Relaxed surfaces of WCo3 (P63/mmc)

Miller indices refer to the conventional cell with roughly a = 5.1 Å, c = 4.1 Å. A slab's termination, or an adsorbate's site, needn't be the most stable one. Unless it was free, the lattice is the bulk crystal's, which may come from another functional.

A (0001) slab with CO added as an adsorbate (CCo72OW24, net moment 0.5 μB), relaxed in r2SCAN with the first 48 atoms held:
98
Lattice="5.1026 8.7277 0 -5.1026 8.7277 0 0 0 25.0679" pbc="T T F"
Co -1.265 5.093 6.127
Co 1.265 5.093 6.127
Co 0 7.295 6.137
Co -3.817 9.457 6.127
Co -1.286 9.457 6.127
Co 1.286 9.457 6.127
Co 3.817 9.457 6.127
Co -2.551 11.659 6.137
Co 2.551 11.659 6.137
Co -1.265 13.821 6.127
Co 1.265 13.821 6.127
Co 0 16.023 6.137
W 0 2.89 6.257
W -2.551 7.253 6.257
W 2.551 7.253 6.257
W 0 11.617 6.257
Co 0 1.408 8.189
Co -1.298 3.658 8.19
Co 1.298 3.658 8.19
Co -2.551 5.772 8.189
W 0 5.831 8.17
Co 2.551 5.772 8.189
Co -3.849 8.022 8.19
Co -1.253 8.022 8.19
Co 1.253 8.022 8.19
Co 3.849 8.022 8.19
Co 0 10.136 8.189
W -2.551 10.195 8.17
W 2.551 10.195 8.17
Co -1.298 12.386 8.19
Co 1.298 12.386 8.19
W 0 14.559 8.17
Co -1.296 5.073 10.249
Co 1.296 5.073 10.249
Co -3.847 9.436 10.249
Co -1.256 9.436 10.249
Co 1.256 9.436 10.249
Co 3.847 9.436 10.249
Co -1.296 13.8 10.249
Co 1.296 13.8 10.249
W 0 2.897 10.272
W -2.551 7.26 10.272
Co 0 7.317 10.25
W 2.551 7.26 10.272
W 0 11.624 10.272
Co -2.551 11.681 10.25
Co 2.551 11.681 10.25
Co 0 16.045 10.25
Co 0 1.41 12.328
Co -1.294 3.655 12.325
Co 1.294 3.655 12.325
Co -2.551 5.776 12.322
W 0 5.831 12.294
Co 2.551 5.776 12.322
Co -3.848 8.02 12.33
Co -1.255 8.018 12.322
Co 1.255 8.018 12.322
Co 3.848 8.02 12.33
Co 0 10.137 12.317
W -2.552 10.194 12.294
W 2.552 10.194 12.294
Co -1.296 12.383 12.321
Co 1.296 12.383 12.321
W 0 14.559 12.291
W 0 2.896 14.396
Co -1.296 5.074 14.384
Co 1.296 5.074 14.384
W -2.551 7.265 14.388
Co 0 7.321 14.389
W 2.551 7.265 14.388
Co -3.852 9.438 14.394
Co -1.252 9.436 14.376
Co 1.252 9.436 14.376
Co 3.852 9.438 14.394
W 0 11.628 14.399
Co -2.55 11.681 14.377
Co 2.55 11.681 14.377
Co -1.298 13.799 14.373
Co 1.298 13.799 14.373
Co 0 16.056 14.395
W 0 5.838 16.312
W -2.529 10.203 16.301
W 2.529 10.203 16.301
W 0 14.534 16.297
Co -1.279 3.634 16.44
Co 1.279 3.634 16.44
Co -2.563 5.811 16.43
Co 2.563 5.811 16.43
Co -1.3 7.999 16.439
Co 1.3 7.999 16.439
Co 0 10.153 16.428
Co -1.265 12.365 16.442
Co 1.265 12.365 16.442
Co 0 1.451 16.531
Co -3.817 7.996 16.547
Co 3.817 7.996 16.547
C 0 17.425 17.858
O 0 0.018 19.037

A (0001) slab with CO added as an adsorbate (CCo72OW24, net moment 1.1 μB), relaxed in r2SCAN with the first 48 atoms held:
98
Lattice="5.1026 8.7277 0 -5.1026 8.7277 0 0 0 25.0679" pbc="T T F"
Co -1.265 5.093 6.127
Co 1.265 5.093 6.127
Co 0 7.295 6.137
Co -3.817 9.457 6.127
Co -1.286 9.457 6.127
Co 1.286 9.457 6.127
Co 3.817 9.457 6.127
Co -2.551 11.659 6.137
Co 2.551 11.659 6.137
Co -1.265 13.821 6.127
Co 1.265 13.821 6.127
Co 0 16.023 6.137
W 0 2.89 6.257
W -2.551 7.253 6.257
W 2.551 7.253 6.257
W 0 11.617 6.257
Co 0 1.408 8.189
Co -1.298 3.658 8.19
Co 1.298 3.658 8.19
Co -2.551 5.772 8.189
W 0 5.831 8.17
Co 2.551 5.772 8.189
Co -3.849 8.022 8.19
Co -1.253 8.022 8.19
Co 1.253 8.022 8.19
Co 3.849 8.022 8.19
Co 0 10.136 8.189
W -2.551 10.195 8.17
W 2.551 10.195 8.17
Co -1.298 12.386 8.19
Co 1.298 12.386 8.19
W 0 14.559 8.17
Co -1.296 5.073 10.249
Co 1.296 5.073 10.249
Co -3.847 9.436 10.249
Co -1.256 9.436 10.249
Co 1.256 9.436 10.249
Co 3.847 9.436 10.249
Co -1.296 13.8 10.249
Co 1.296 13.8 10.249
W 0 2.897 10.272
W -2.551 7.26 10.272
Co 0 7.317 10.25
W 2.551 7.26 10.272
W 0 11.624 10.272
Co -2.551 11.681 10.25
Co 2.551 11.681 10.25
Co 0 16.045 10.25
Co 0.002 1.412 12.319
Co -1.294 3.658 12.325
Co 1.295 3.657 12.326
Co -2.551 5.775 12.323
W -0.002 5.833 12.295
Co 2.551 5.774 12.322
Co -3.848 8.02 12.322
Co -1.255 8.02 12.322
Co 1.254 8.018 12.321
Co 3.848 8.018 12.321
Co -0.002 10.14 12.319
W -2.551 10.197 12.296
W 2.551 10.196 12.293
Co -1.295 12.385 12.326
Co 1.294 12.386 12.325
W 0.001 14.561 12.295
W 0 2.894 14.4
Co -1.297 5.077 14.398
Co 1.295 5.072 14.387
W -2.551 7.264 14.389
Co -0.005 7.32 14.389
W 2.551 7.263 14.398
Co -3.848 9.431 14.382
Co -1.256 9.431 14.381
Co 1.253 9.435 14.37
Co 3.849 9.435 14.37
W -0.001 11.621 14.4
Co -2.552 11.686 14.386
Co 2.551 11.683 14.377
Co -1.296 13.799 14.387
Co 1.296 13.805 14.398
Co 0.005 16.048 14.39
W 0.021 5.827 16.32
W -2.552 10.209 16.309
W 2.551 10.2 16.3
W -0.022 14.555 16.32
Co 0.006 1.414 16.426
Co -1.274 3.64 16.442
Co 1.262 3.629 16.447
Co 2.551 5.802 16.435
Co 1.272 7.998 16.429
Co 3.829 7.998 16.429
Co -0.007 10.141 16.426
Co -1.263 12.357 16.447
Co 1.273 12.367 16.442
Co -2.552 5.797 16.469
Co -3.815 7.989 16.464
Co -1.288 7.99 16.464
C -2.547 7.352 17.76
O -2.554 7.228 18.939
